Relaxed surfaces of GaLuF6 (R-3)

Miller indices refer to the conventional cell with roughly a = 5.4 Å, c = 14.0 Å. A slab's termination, or an adsorbate's site, needn't be the most stable one. Unless it was free, the lattice is the bulk crystal's, which may come from another functional.

A (01-12) slab (12 F, 2 Ga and 2 Lu atoms), relaxed in r2SCAN with the first 2 atoms held:
16
Lattice="5.3557 0 0 0 5.5927 0 0 0 23.2261" pbc="T T F"
F 4.812 0.116 11.485
F 3.221 2.912 11.741
F 2.181 2.74 7.622
F 4.305 4.479 9.115
F 4.61 1.485 9.151
Lu 2.928 2.829 9.411
Ga 0.191 0.051 9.848
F 1.678 1.144 10.004
F 1.362 4.223 9.981
F 1 1.884 13.222
F 1.316 4.398 13.246
Ga 2.487 2.977 13.378
Lu 5.105 0.199 13.816
F 3.424 1.544 14.075
F 3.728 4.142 14.111
F 0.497 0.289 15.605

A (01-12) slab with CO added as an adsorbate (1 C, 12 F, 2 Ga, 2 Lu and 1 O atoms), relaxed in r2SCAN with the first 9 atoms held:
18
Lattice="5.3557 0 0 0 5.5927 0 0 0 23.2261" pbc="T T F"
F 2.181 2.74 6.372
F 4.61 1.485 7.901
F 4.305 4.479 7.865
Lu 2.928 2.829 8.161
Ga 0.191 0.051 8.598
F 1.362 4.223 8.731
F 1.678 1.144 8.754
F 4.812 0.116 10.235
F 3.221 2.912 10.491
F 1.032 1.966 11.865
F 1.501 4.535 11.887
Ga 2.55 3.019 12.183
Lu 5.225 0.243 12.444
F 3.509 1.504 12.756
F 3.956 4.124 12.796
F 0.647 0.357 14.269
C 1.88 3.087 14.377
O 1.658 3.113 15.472
